Relaxed crystal structures

Sc2OSe2 (I4/mmm), relaxed in r2SCAN:
{"group": "I4/mmm", "cell": {"a": 4.268, "c": 12.36}, "sites": [["Sc", "4c", 0, 0.5, 0], ["O", "2a", 0, 0, 0], ["Se", "4e", 0, 0, 0.36]]}

Sc2Se3 (P3m1), relaxed in r2SCAN:
{"group": "P3m1", "cell": {"a": 7.746, "c": 9.536}, "sites": [["Sc", "1a", 0, 0, 0], ["Sc", "3d", 0.8291, 0.1709, 0.3415], ["Sc", "1b", "1/3", "2/3", 0.3341], ["Sc", "3d", 0.167, 0.833, 0.7015], ["Se", "3d", 0.1624, 0.8376, 0.1882], ["Se", "1c", "2/3", "1/3", 0.1927], ["Se", "1a", 0, 0, 0.5159], ["Se", "3d", 0.4954, 0.5046, 0.5102], ["Se", "3d", 0.8374, 0.1626, 0.8452], ["Se", "1b", "1/3", "2/3", 0.8413]]}

Sc2Se3 (R3m), relaxed in r2SCAN:
{"group": "R3m", "cell": {"a": 7.728, "c": 28.111}, "sites": [["Sc", "3a", 0, 0, 0], ["Sc", "3a", 0, 0, 0.1236], ["Sc", "9b", 0.5043, 0.4957, 0.1174], ["Sc", "9b", 0.1642, 0.8358, 0.2412], ["Se", "9b", 0.1637, 0.8363, 0.0676], ["Se", "3a", "2/3", "1/3", 0.0675], ["Se", "9b", 0.8336, 0.1664, 0.1782], ["Se", "3a", "1/3", "2/3", 0.1775], ["Se", "9b", 0.4969, 0.5031, 0.2886], ["Se", "3a", 0, 0, 0.2899]]}

ZrSe2 (P-3m1), no spin, relaxed in r2SCAN:
{"group": "P-3m1", "cell": {"a": 7.675, "c": 6.056}, "sites": [["Zr", "1a", 0, 0, 0], ["Zr", "3f", 0.5, 0, 0.5], ["Se", "6i", 0.1681, 0.8319, 0.2462], ["Se", "2d", "2/3", "1/3", 0.2509]]}

ZrSe2 (Fd-3m), no spin, relaxed in r2SCAN:
{"group": "Fd-3m", "origin": 2, "cell": {"a": 10.856}, "sites": [["Zr", "16d", 0.5, 0.5, 0.5], ["Se", "32e", 0.2513, 0.2513, 0.2513]]}

Sc2Se3 (R-3), relaxed in r2SCAN:
{"group": "R-3", "cell": {"a": 6.642, "c": 38.479}, "sites": [["Sc", "3a", 0, 0, 0], ["Sc", "6c", 0, 0, 0.3334], ["Sc", "6c", 0, 0, 0.0838], ["Sc", "6c", 0, 0, 0.1719], ["Sc", "3b", 0, 0, 0.5], ["Se", "18f", 0.33, 0.0004, 0.0408], ["Se", "18f", 0.009, 0.6835, 0.1265]]}
